Relaxed structures from a DFT study of interstitial H near the interface of nitrided SiO2 on the polar faces of 4H-SiC

They can include metastable forms and reference structures, such as a clean host or a free molecule. Learned potentials proposed many of the starting structures, and made any amorphous part.

A periodic cell (C83H4N13O62Si122, net moment 1 μB), relaxed in r2SCAN:
284
Lattice="11.0972 0 0 -0.4268 11.089 0 -0.4669 -0.38 26.8402" pbc="T T T"
C 7.989 0.701 0.544
C 2.03 2.058 0.715
C 3.288 7.288 0.698
C 0.21 7.946 0.691
C 10.132 2.938 0.799
C 6.343 6.513 0.758
N 5.008 1.376 0.926
C 1.218 5.057 0.867
N 8.378 8.784 0.891
N 5.408 9.564 0.869
N 2.452 10.248 0.944
N 10.546 10.969 0.901
N 7.098 3.606 0.975
N 4.196 4.283 0.976
N 9.253 5.822 1.009
Si 9.732 1.133 1.31
Si 5.03 7.851 1.282
Si 1.996 8.549 1.336
Si 10.049 9.287 1.302
Si 7.107 10.006 1.256
Si 1.579 0.323 1.363
Si 6.684 1.901 1.353
Si 3.76 2.587 1.365
Si 0.766 3.33 1.429
Si 8.78 4.134 1.435
Si 5.845 4.775 1.44
Si 2.947 5.513 1.429
Si 8.052 7.074 1.407
Si 4.141 10.756 1.363
Si -0.155 6.248 1.471
C 9.687 1.132 3.216
C 6.713 1.854 3.245
C 4.997 7.77 3.199
C 1.994 8.495 3.233
C 10.129 9.237 3.216
C 7.133 10.027 3.187
C 1.58 0.377 3.253
C 3.715 2.589 3.261
C 0.748 3.332 3.296
C 8.836 4.085 3.302
C 5.859 4.826 3.306
C 2.884 5.562 3.297
C -0.116 6.284 3.322
C 7.985 7.054 3.282
C 4.144 10.731 3.251
Si 6.279 0.137 3.878
Si 3.289 0.868 3.894
Si 0.303 1.603 3.89
Si 8.411 2.351 3.893
Si 5.428 3.086 3.901
Si 2.456 3.827 3.917
Si 10.551 4.558 3.929
Si 7.562 5.324 3.926
Si 4.585 6.06 3.908
Si 1.594 6.784 3.912
Si 9.695 7.535 3.911
Si 6.703 8.294 3.86
Si 3.713 9.003 3.864
Si 0.725 9.738 3.878
Si 8.841 10.486 3.851
C 6.278 0.133 5.778
C 3.292 0.871 5.788
C 0.304 1.607 5.784
C 8.418 2.348 5.786
C 5.432 3.089 5.79
C 2.449 3.832 5.802
C 10.554 4.566 5.81
C 7.565 5.318 5.808
C 4.581 6.059 5.795
C 1.59 6.789 5.803
C 9.695 7.533 5.799
C 6.7 8.278 5.768
C 3.713 8.999 5.771
C 0.73 9.738 5.778
C 8.842 10.48 5.761
Si 1.585 0.372 6.406
Si 9.696 1.112 6.404
Si 6.71 1.856 6.409
Si 3.726 2.597 6.416
Si 0.74 3.333 6.419
Si 8.842 4.077 6.417
Si 5.856 4.82 6.418
Si 2.875 5.56 6.422
Si -0.121 6.299 6.421
Si 7.984 7.046 6.418
Si 4.999 7.781 6.412
Si 2.009 8.512 6.422
Si 10.122 9.256 6.415
Si 7.132 9.995 6.402
Si 4.142 10.724 6.407
C 1.588 0.371 8.292
C 9.699 1.11 8.29
C 6.71 1.858 8.293
C 3.729 2.599 8.298
C 0.743 3.336 8.303
C 8.841 4.08 8.296
C 5.854 4.82 8.302
C 2.875 5.561 8.306
C -0.124 6.3 8.303
C 7.988 7.042 8.311
C 4.999 7.776 8.302
C 2.005 8.513 8.321
C 10.125 9.256 8.31
C 7.132 9.991 8.294
C 4.139 10.72 8.302
Si -0.111 -0.109 8.941
Si 7.989 0.626 8.924
Si 5.002 1.358 8.921
Si 2.027 2.087 8.918
Si 10.12 2.841 8.906
Si 7.134 3.587 8.926
Si 4.152 4.327 8.941
Si 1.164 5.08 8.925
Si 9.273 5.803 8.941
Si 6.278 6.545 8.938
Si 3.293 7.286 8.947
Si 8.416 8.77 8.939
Si 5.423 9.494 8.937
Si 0.295 8.014 8.961
Si 2.428 10.236 8.957
C -0.107 -0.103 10.845
C 7.988 0.629 10.812
C 5.001 1.35 10.802
C 2.04 2.08 10.797
C 10.128 2.843 10.778
C 7.138 3.588 10.813
C 4.16 4.331 10.842
C 1.171 5.089 10.805
C 9.274 5.798 10.841
C 6.281 6.546 10.835
C 3.288 7.288 10.844
C 8.417 8.778 10.834
C 5.416 9.486 10.837
C 0.28 8.005 10.877
C 2.416 10.232 10.873
Si 0.764 3.339 11.325
Si 9.702 1.131 11.43
Si 6.698 1.862 11.419
Si 3.737 2.591 11.431
Si 8.856 4.06 11.433
Si 7.994 7.048 11.441
Si 7.12 9.999 11.447
Si 1.581 0.396 11.527
Si 5.875 4.821 11.468
Si 2.871 5.565 11.469
Si -0.124 6.262 11.524
Si 4.994 7.758 11.485
Si 1.985 8.494 11.493
Si 10.12 9.275 11.485
Si 4.137 10.723 11.454
C 0.811 3.338 13.114
C 9.689 1.147 13.303
C 6.678 1.863 13.283
C 3.769 2.589 13.306
C 8.86 4.034 13.322
C 8.003 7.06 13.307
C 7.101 10.007 13.334
C 4.118 10.71 13.345
C 5.917 4.835 13.384
C 2.885 5.566 13.372
C 4.984 7.74 13.407
C 1.964 8.475 13.379
C 10.111 9.309 13.396
C 1.567 0.421 13.532
C -0.144 6.222 13.497
Si 2.455 3.805 13.844
Si 6.236 0.151 13.935
Si 8.374 2.337 13.897
Si 7.665 5.33 13.919
Si 3.682 8.981 13.93
Si 8.788 10.544 13.939
Si 3.324 0.9 13.999
Si 0.25 1.787 13.982
Si 5.456 3.121 13.97
Si 10.61 4.333 13.991
Si 4.587 5.992 14.039
Si 9.679 7.582 13.976
Si 6.704 8.27 13.971
Si 1.572 6.716 14.093
Si 0.72 9.737 14.084
C -0.116 3.023 15.434
O 8.29 2.174 15.534
O 7.987 5.444 15.534
H 6.714 8.264 15.452
O 3.616 0.996 15.624
O 3.496 8.94 15.556
O 8.536 10.74 15.576
N 6.262 0.387 15.683
N 5.378 3.106 15.733
O 4.577 5.701 15.679
N 9.507 7.789 15.687
H 0.86 3.307 15.847
N 0.748 9.425 15.831
N 1.646 6.787 15.876
Si 7.881 0.735 16.182
Si 5.042 1.473 16.282
H 10.3 2.84 16.254
Si 2.147 8.434 16.303
Si 8.99 6.334 16.446
Si 5.01 4.501 16.712
O 10.361 5.472 16.747
Si -0.612 8.786 16.712
Si 0.624 6.272 17.202
O 6.123 5.17 17.702
O 0.049 7.706 17.742
O 7.896 0.865 17.762
O 3.915 3.94 17.815
O 8.205 6.79 17.753
O 2.612 8.416 17.831
O 9.763 9.707 17.831
O 4.9 1.526 17.901
Si 6.861 6.349 18.523
O 1.175 5.67 18.626
Si 3.992 2.602 18.742
O 5.932 7.669 18.698
O 0.27 0.673 18.835
O 2.51 2 18.957
Si 10.005 10.487 19.221
Si 7.609 0.388 19.27
O 6.02 10.34 19.323
Si 2.465 8.862 19.363
O 2.061 10.428 19.352
Si 1.719 0.752 19.563
Si 5.526 8.838 19.747
O 8.993 -0.233 19.785
O 7.432 5.81 19.93
Si 0.683 6.387 20.037
O 3.938 8.794 20.015
O 7.4 1.74 20.128
O 10.14 6.221 20.117
O 1.427 7.85 20.105
O 4.619 2.815 20.21
O -0.384 9.823 20.561
Si 8.801 5.523 20.747
O 8.923 3.893 20.857
O 6.229 8.447 21.143
O 1.429 0.868 21.168
Si 7.91 2.713 21.333
O 1.19 5.659 21.398
Si 5.12 2.623 21.732
Si 0.21 10.684 21.827
O 6.54 3.393 21.894
O 5.435 1.08 22.147
O 8.567 6.136 22.215
O 7.604 10.419 22.155
O 8.637 1.838 22.491
Si 6.608 9.206 22.502
O 3.978 3.125 22.745
O 10.528 0.065 22.77
O 1.258 9.909 22.794
Si 8.969 0.332 22.996
Si 1.292 5.785 23.002
O 5.313 9.816 23.245
O 2.349 6.922 23.446
Si 5.279 0.244 23.526
Si 7.727 6.607 23.491
O 7.333 8.161 23.454
O 1.827 4.374 23.553
O 6.394 5.702 23.665
O -0.1 6.132 23.735
O 3.718 0.229 23.86
Si 3.183 3.662 24.036
Si 2.036 10.36 24.152
O 8.619 0.013 24.563
O 4.591 7.318 24.699
O 6.138 0.873 24.771
O 4.198 4.68 24.779
Si 5.297 5.86 24.83
O 8.633 6.53 24.807
Si 2.994 7.526 24.791
O 2.577 9.062 24.925
O 1.507 0.131 25.123
O 2.65 2.532 25.065
Si 10.124 6.051 25.096
O -0.052 2.158 25.208
O 8.271 2.367 25.348
Si 7.6 0.866 25.508
O 9.984 4.468 25.461
Si 1.425 1.652 25.679
Si 9.736 2.91 25.821
O 2.525 6.706 26.12
O -0.292 7.145 26.121
O 6.132 5.858 26.208
H 0.794 4.683 26.617

A periodic cell (C83H4N13O62Si122, net moment 1 μB), relaxed in r2SCAN:
284
Lattice="11.0972 0 0 -0.4268 11.089 0 -0.4669 -0.38 26.8402" pbc="T T T"
C 7.988 0.7 0.547
C 2.029 2.057 0.715
C 3.288 7.285 0.697
C 0.21 7.944 0.689
C 10.132 2.937 0.8
C 6.343 6.51 0.757
N 5.008 1.373 0.928
C 1.218 5.054 0.867
N 8.378 8.781 0.89
N 5.409 9.561 0.869
N 2.452 10.245 0.944
N 10.546 10.966 0.901
N 7.098 3.604 0.977
N 4.197 4.28 0.976
N 9.253 5.818 1.009
Si 9.732 1.132 1.311
Si 5.03 7.848 1.282
Si 1.996 8.546 1.335
Si 10.049 9.284 1.3
Si 7.107 10.003 1.256
Si 1.579 0.321 1.362
Si 6.683 1.899 1.356
Si 3.76 2.585 1.365
Si 0.767 3.328 1.429
Si 8.78 4.131 1.436
Si 5.845 4.772 1.441
Si 2.948 5.51 1.429
Si 8.052 7.07 1.406
Si 4.142 10.753 1.364
Si -0.155 6.244 1.469
C 9.687 1.129 3.216
C 6.713 1.852 3.247
C 4.997 7.765 3.2
C 1.996 8.491 3.233
C 10.129 9.233 3.214
C 7.133 10.023 3.187
C 1.581 0.374 3.252
C 3.715 2.586 3.262
C 0.749 3.328 3.297
C 8.836 4.082 3.304
C 5.859 4.822 3.308
C 2.886 5.557 3.298
C -0.115 6.28 3.32
C 7.985 7.05 3.282
C 4.146 10.728 3.251
Si 8.842 10.482 3.848
Si 6.281 0.134 3.878
Si 3.291 0.864 3.893
Si 0.304 1.599 3.889
Si 8.411 2.347 3.894
Si 5.428 3.083 3.903
Si 2.456 3.823 3.919
Si 10.551 4.554 3.929
Si 7.561 5.321 3.927
Si 4.586 6.055 3.91
Si 1.595 6.779 3.911
Si 9.695 7.53 3.909
Si 6.704 8.29 3.86
Si 3.715 9 3.863
Si 0.726 9.734 3.876
C 6.282 0.132 5.779
C 3.295 0.867 5.788
C 0.305 1.601 5.782
C 8.416 2.345 5.788
C 5.433 3.086 5.793
C 2.45 3.826 5.804
C 10.554 4.56 5.81
C 7.564 5.314 5.809
C 4.582 6.053 5.801
C 1.592 6.781 5.802
C 9.696 7.525 5.798
C 6.701 8.272 5.768
C 3.717 8.996 5.77
C 0.733 9.732 5.774
C 8.842 10.475 5.756
Si 1.588 0.367 6.402
Si 9.695 1.106 6.399
Si 6.71 1.854 6.415
Si 3.728 2.592 6.419
Si 0.74 3.327 6.419
Si 8.841 4.074 6.417
Si 5.857 4.815 6.426
Si 2.876 5.552 6.426
Si -0.119 6.292 6.422
Si 7.985 7.04 6.419
Si 5 7.775 6.414
Si 2.014 8.505 6.416
Si 10.123 9.25 6.407
Si 7.134 9.989 6.399
Si 4.148 10.723 6.406
C 1.593 0.365 8.286
C 9.695 1.103 8.283
C 6.709 1.86 8.305
C 3.732 2.596 8.302
C 0.74 3.326 8.303
C 8.84 4.078 8.295
C 5.857 4.812 8.316
C 2.875 5.549 8.312
C -0.12 6.292 8.306
C 7.989 7.034 8.313
C 5 7.768 8.304
C 2.013 8.503 8.309
C 10.126 9.249 8.298
C 7.132 9.983 8.29
C 4.149 10.722 8.302
Si -0.11 -0.117 8.925
Si 7.983 0.619 8.92
Si 5.002 1.362 8.939
Si 2.031 2.082 8.916
Si 10.111 2.835 8.899
Si 7.144 3.586 8.946
Si 1.165 5.065 8.932
Si 9.275 5.796 8.944
Si 6.279 6.539 8.944
Si 3.294 7.273 8.949
Si 0.302 8.013 8.945
Si 8.418 8.763 8.933
Si 5.426 9.487 8.936
Si 2.442 10.225 8.938
Si 4.153 4.319 8.955
C -0.103 -0.112 10.821
C 7.973 0.618 10.805
C 4.998 1.365 10.836
C 2.04 2.071 10.793
C 10.106 2.828 10.765
C 7.159 3.594 10.849
C 1.164 5.061 10.819
C 9.282 5.796 10.848
C 6.283 6.539 10.841
C 3.288 7.266 10.848
C 8.419 8.771 10.826
C 5.417 9.475 10.835
C 2.442 10.214 10.837
C 4.16 4.323 10.862
C 0.293 8.011 10.85
Si 0.73 3.296 11.318
Si 9.689 1.111 11.401
Si 6.708 1.867 11.443
Si 7.997 7.043 11.442
Si 7.118 9.987 11.443
Si 1.607 0.364 11.473
Si 3.716 2.6 11.477
Si 8.888 4.065 11.48
Si 5.879 4.818 11.487
Si 2.863 5.545 11.489
Si -0.112 6.28 11.499
Si 4.991 7.746 11.488
Si 1.998 8.49 11.474
Si 10.125 9.27 11.462
Si 4.149 10.721 11.452
C 0.731 3.241 13.104
C 9.663 1.104 13.264
C 6.703 1.884 13.313
C 8.007 7.057 13.306
C 7.095 9.989 13.33
C 4.145 10.718 13.341
C 1.627 0.346 13.415
C 3.711 2.621 13.389
C 8.945 4.064 13.429
C 5.921 4.832 13.402
C 2.853 5.533 13.395
C -0.107 6.288 13.435
C 4.974 7.724 13.413
C 1.988 8.483 13.358
C 10.117 9.307 13.368
Si 0.283 1.586 13.846
Si 6.26 0.158 13.943
Si 8.43 2.349 13.93
Si 2.297 3.807 13.936
Si 3.694 8.992 13.926
Si 8.779 10.517 13.926
Si 3.337 0.886 13.993
Si 5.447 3.126 13.999
Si -0.304 4.479 14.008
Si 7.673 5.338 13.952
Si 4.566 5.97 14.048
Si 9.683 7.595 13.958
Si 6.698 8.256 13.97
Si 0.731 9.722 14.043
Si 1.592 6.758 14.082
C 1.11 4.007 15.43
H 6.705 8.259 15.451
O 3.492 8.977 15.549
O 3.631 0.97 15.623
O 8.418 2.165 15.567
O 7.918 5.512 15.569
O 8.54 10.714 15.563
N 6.297 0.407 15.688
O 4.541 5.675 15.69
N 9.497 7.833 15.666
H 0.784 3.012 15.763
N 5.389 3.103 15.763
N 0.739 9.486 15.8
N 1.62 6.871 15.859
Si 7.924 0.735 16.192
Si 5.051 1.462 16.294
H 1.439 4.512 16.337
Si 2.132 8.497 16.297
Si 8.935 6.41 16.457
Si 5.015 4.502 16.734
Si -0.62 8.843 16.685
O 10.286 5.534 16.769
Si 0.585 6.316 17.173
O 6.117 5.196 17.714
O 8.144 6.902 17.75
O 0.036 7.761 17.718
O 7.91 0.849 17.771
O 3.921 3.939 17.834
O 2.599 8.487 17.824
O 9.772 9.764 17.814
O 4.882 1.511 17.91
Si 6.833 6.39 18.533
O 1.148 5.714 18.597
O 5.868 7.677 18.729
Si 3.988 2.596 18.755
O 0.237 0.724 18.869
O 2.493 2.031 18.975
Si 9.995 10.511 19.226
Si 7.603 0.384 19.279
O 5.998 10.354 19.335
Si 2.438 8.905 19.362
O 2.03 10.469 19.36
Si 1.692 0.79 19.585
O 8.974 -0.26 19.799
Si 5.488 8.861 19.769
O 7.431 5.834 19.921
Si 0.669 6.414 20.02
O 3.901 8.837 20.036
O 7.407 1.744 20.128
O 10.128 6.243 20.108
O 1.405 7.879 20.091
O 4.626 2.799 20.217
O -0.385 9.843 20.56
Si 8.796 5.537 20.74
O 8.917 3.908 20.849
O 1.412 0.894 21.193
O 6.193 8.464 21.162
Si 7.915 2.72 21.331
O 1.184 5.684 21.38
Si 5.128 2.616 21.74
Si 0.203 10.695 21.834
O 6.544 3.392 21.898
O 5.444 1.075 22.159
O 8.562 6.143 22.212
O 7.584 10.432 22.165
O 8.648 1.846 22.487
Si 6.596 9.214 22.519
O 3.984 3.118 22.75
O 10.517 0.052 22.783
O 1.258 9.916 22.792
Si 8.961 0.338 23
Si 1.291 5.792 22.985
O 5.31 9.819 23.283
O 2.347 6.926 23.443
Si 5.276 0.25 23.543
O 1.83 4.377 23.522
Si 7.725 6.611 23.49
O 7.336 8.166 23.455
O 6.391 5.708 23.663
O -0.1 6.131 23.728
O 3.712 0.238 23.866
Si 3.178 3.667 24.028
Si 2.033 10.364 24.152
O 8.61 0.022 24.567
O 4.589 7.321 24.7
O 6.129 0.888 24.787
O 4.189 4.686 24.773
Si 5.292 5.862 24.828
O 8.633 6.528 24.804
Si 2.991 7.528 24.789
O 2.573 9.064 24.923
O 1.503 0.133 25.124
O 2.638 2.544 25.062
Si 10.126 6.051 25.091
O -0.058 2.156 25.208
O 8.266 2.376 25.352
Si 7.594 0.875 25.516
O 9.987 4.469 25.461
Si 1.421 1.654 25.678
Si 9.734 2.912 25.822
O 2.523 6.707 26.119
O -0.29 7.144 26.118
O 6.128 5.854 26.207
H 0.795 4.68 26.617

A periodic cell (C83H4N13O62Si122, net moment 1 μB), relaxed in r2SCAN:
284
Lattice="11.0972 0 0 -0.4268 11.089 0 -0.4669 -0.38 26.8402" pbc="T T T"
C 7.992 0.708 0.547
C 2.032 2.066 0.717
C 3.291 7.295 0.7
C 0.213 7.955 0.692
C 10.134 2.946 0.801
C 6.346 6.521 0.76
N 5.01 1.385 0.928
C 1.219 5.065 0.869
N 8.38 8.792 0.892
N 5.41 9.573 0.87
N 2.454 10.257 0.946
N 10.548 10.977 0.903
N 7.099 3.615 0.976
N 4.198 4.291 0.978
N 9.255 5.831 1.011
Si 9.734 1.142 1.313
Si 5.032 7.859 1.284
Si 1.998 8.558 1.337
Si 10.051 9.295 1.302
Si 7.109 10.014 1.258
Si 1.581 0.331 1.366
Si 6.686 1.909 1.355
Si 3.762 2.595 1.367
Si 0.768 3.338 1.43
Si 8.781 4.142 1.436
Si 5.846 4.783 1.441
Si 2.948 5.521 1.431
Si 8.054 7.082 1.409
Si 4.143 10.765 1.365
Si -0.154 6.256 1.471
C 9.688 1.141 3.218
C 6.714 1.864 3.247
C 4.998 7.779 3.2
C 1.996 8.504 3.235
C 10.13 9.246 3.217
C 7.134 10.036 3.188
C 1.582 0.386 3.255
C 3.716 2.598 3.264
C 0.75 3.341 3.298
C 8.836 4.095 3.303
C 5.859 4.834 3.308
C 2.885 5.57 3.299
C -0.115 6.294 3.322
C 7.985 7.063 3.284
C 4.145 10.741 3.253
Si 8.842 10.495 3.85
Si 6.281 0.147 3.879
Si 3.291 0.877 3.897
Si 0.304 1.612 3.892
Si 8.411 2.36 3.893
Si 5.428 3.095 3.905
Si 2.457 3.835 3.92
Si 10.552 4.567 3.929
Si 7.561 5.334 3.926
Si 4.585 6.069 3.909
Si 1.595 6.793 3.912
Si 9.695 7.545 3.911
Si 6.703 8.305 3.862
Si 3.715 9.013 3.865
Si 0.727 9.747 3.88
C 6.28 0.144 5.78
C 3.293 0.88 5.793
C 0.304 1.616 5.786
C 8.416 2.358 5.787
C 5.432 3.098 5.795
C 2.45 3.841 5.806
C 10.553 4.575 5.809
C 7.562 5.329 5.808
C 4.58 6.07 5.797
C 1.591 6.798 5.802
C 9.694 7.544 5.798
C 6.698 8.29 5.771
C 3.716 9.011 5.772
C 0.733 9.747 5.78
C 8.84 10.491 5.758
Si 1.586 0.382 6.41
Si 9.694 1.121 6.402
Si 6.71 1.864 6.415
Si 3.726 2.605 6.423
Si 0.739 3.343 6.42
Si 8.838 4.088 6.414
Si 5.852 4.831 6.42
Si 2.876 5.569 6.424
Si -0.121 6.309 6.418
Si 7.982 7.058 6.416
Si 4.997 7.791 6.417
Si 2.014 8.521 6.42
Si 10.121 9.268 6.41
Si 7.133 10.007 6.405
Si 4.146 10.735 6.411
C 1.591 0.382 8.298
C 9.696 1.12 8.286
C 6.709 1.866 8.302
C 3.727 2.608 8.309
C 0.738 3.347 8.303
C 8.833 4.093 8.29
C 5.845 4.83 8.306
C 2.873 5.567 8.308
C -0.125 6.315 8.298
C 7.982 7.056 8.306
C 4.994 7.784 8.31
C 2.014 8.52 8.316
C 10.122 9.273 8.301
C 7.133 10.005 8.301
C 4.146 10.732 8.306
Si -0.113 -0.095 8.94
Si 7.994 0.64 8.939
Si 5.001 1.37 8.937
Si 2.023 2.101 8.928
Si 10.109 2.851 8.897
Si 7.124 3.598 8.924
Si 1.163 5.091 8.921
Si 9.267 5.818 8.926
Si 6.274 6.554 8.94
Si 0.299 8.039 8.94
Si 8.417 8.783 8.936
Si 5.427 9.501 8.944
Si 4.144 4.335 8.954
Si 3.29 7.283 8.962
Si 2.438 10.243 8.952
C -0.103 -0.084 10.843
C 8.002 0.646 10.841
C 5 1.364 10.828
C 2.022 2.1 10.813
C 10.101 2.857 10.761
C 7.118 3.601 10.805
C 1.158 5.104 10.8
C 9.265 5.821 10.819
C 6.275 6.551 10.836
C 0.288 8.047 10.836
C 8.42 8.791 10.83
C 5.426 9.486 10.844
C 4.144 4.333 10.862
C 3.281 7.268 10.874
C 2.438 10.233 10.858
Si 0.715 3.362 11.315
Si 6.705 1.88 11.439
Si 8.832 4.083 11.403
Si 7.987 7.063 11.432
Si 1.603 0.388 11.505
Si 9.727 1.157 11.463
Si 3.72 2.6 11.465
Si 5.859 4.829 11.475
Si 2.845 5.536 11.52
Si -0.127 6.32 11.459
Si 4.99 7.755 11.496
Si 1.991 8.502 11.485
Si 10.123 9.296 11.472
Si 7.13 10.009 11.458
Si 4.154 10.725 11.458
C 0.693 3.381 13.102
C 6.704 1.889 13.309
C 8.816 4.081 13.28
C 7.989 7.078 13.299
C 7.127 10.018 13.346
C 4.167 10.698 13.346
C 9.761 1.186 13.372
C 3.727 2.588 13.35
C 5.886 4.841 13.393
C -0.147 6.346 13.369
C 4.974 7.724 13.419
C 1.977 8.476 13.37
C 10.116 9.337 13.385
C 1.631 0.385 13.458
C 2.826 5.48 13.476
Si 10.544 4.562 13.811
Si 6.278 0.165 13.948
Si 8.424 2.381 13.923
Si 7.628 5.354 13.911
Si 9.666 7.621 13.944
Si 3.692 8.979 13.93
Si 3.372 0.864 13.991
Si 0.441 1.772 13.991
Si 5.439 3.127 13.985
Si 2.296 3.666 13.988
Si 6.699 8.278 13.976
Si 8.817 10.571 13.955
Si 4.55 5.971 14.072
Si 1.557 6.727 14.083
Si 0.732 9.735 14.063
C 1.354 2.713 15.462
O 7.97 5.446 15.522
H 6.717 8.27 15.458
O 3.697 0.921 15.615
O 8.411 2.222 15.567
O 3.493 8.934 15.554
O 8.579 10.754 15.594
N 6.339 0.42 15.693
N 5.381 3.106 15.75
O 4.574 5.694 15.715
N 9.53 7.762 15.665
N 0.744 9.433 15.818
H 0.636 3.4 15.919
N 1.62 6.794 15.865
Si 7.954 0.78 16.198
Si 5.088 1.461 16.294
H 1.869 2.176 16.251
Si 2.137 8.436 16.294
Si 9.009 6.302 16.425
Si 5.03 4.498 16.739
Si -0.614 8.777 16.7
O 10.371 5.431 16.761
Si 0.619 6.263 17.202
O 6.148 5.163 17.72
O 8.237 6.772 17.738
O 0.04 7.697 17.736
O 7.942 0.898 17.778
O 3.935 3.935 17.839
O 2.599 8.42 17.822
O 9.762 9.694 17.825
O 4.925 1.52 17.91
Si 6.896 6.352 18.519
O 1.189 5.672 18.624
O 5.976 7.678 18.682
O 0.302 0.647 18.817
Si 4.016 2.592 18.757
O 2.533 1.988 18.962
Si 10.024 10.473 19.214
Si 7.639 0.398 19.276
O 6.051 10.347 19.311
Si 2.487 8.857 19.359
O 2.096 10.425 19.374
Si 1.738 0.741 19.567
Si 5.558 8.843 19.73
O 9.021 -0.229 19.792
O 7.457 5.823 19.933
Si 0.703 6.386 20.039
O 3.969 8.781 19.985
O 7.42 1.74 20.145
O 10.161 6.226 20.125
O 1.453 7.846 20.106
O 4.639 2.808 20.223
O -0.365 9.81 20.555
Si 8.822 5.528 20.754
O 8.939 3.899 20.866
O 6.249 8.455 21.133
O 1.426 0.867 21.167
Si 7.93 2.717 21.345
O 1.208 5.657 21.4
Si 5.139 2.622 21.746
Si 0.217 10.675 21.825
O 6.558 3.393 21.909
O 5.448 1.079 22.155
O 8.582 6.14 22.221
O 7.6 10.436 22.159
O 8.662 1.845 22.502
Si 6.614 9.212 22.497
O 10.533 0.046 22.769
O 3.994 3.126 22.755
O 1.27 9.909 22.794
Si 8.979 0.334 23.002
Si 1.304 5.786 23.004
O 5.313 9.809 23.241
O 2.358 6.926 23.448
O 7.345 8.17 23.448
Si 5.287 0.238 23.53
Si 7.737 6.616 23.492
O 1.84 4.377 23.556
O 6.403 5.713 23.667
O -0.089 6.133 23.737
O 3.725 0.23 23.864
Si 3.195 3.666 24.042
Si 2.041 10.363 24.154
O 8.632 0.016 24.57
O 4.598 7.325 24.704
O 6.147 0.864 24.775
O 4.209 4.686 24.784
Si 5.305 5.868 24.833
O 8.642 6.542 24.809
Si 3 7.531 24.794
O 2.579 9.066 24.931
O 1.511 0.138 25.121
O 2.659 2.536 25.071
Si 10.131 6.057 25.096
O -0.047 2.166 25.209
O 8.274 2.371 25.349
Si 7.608 0.867 25.512
O 9.985 4.474 25.462
Si 1.43 1.658 25.681
Si 9.739 2.916 25.822
O 2.53 6.709 26.122
O -0.284 7.151 26.122
O 6.141 5.867 26.211
H 0.797 4.69 26.618
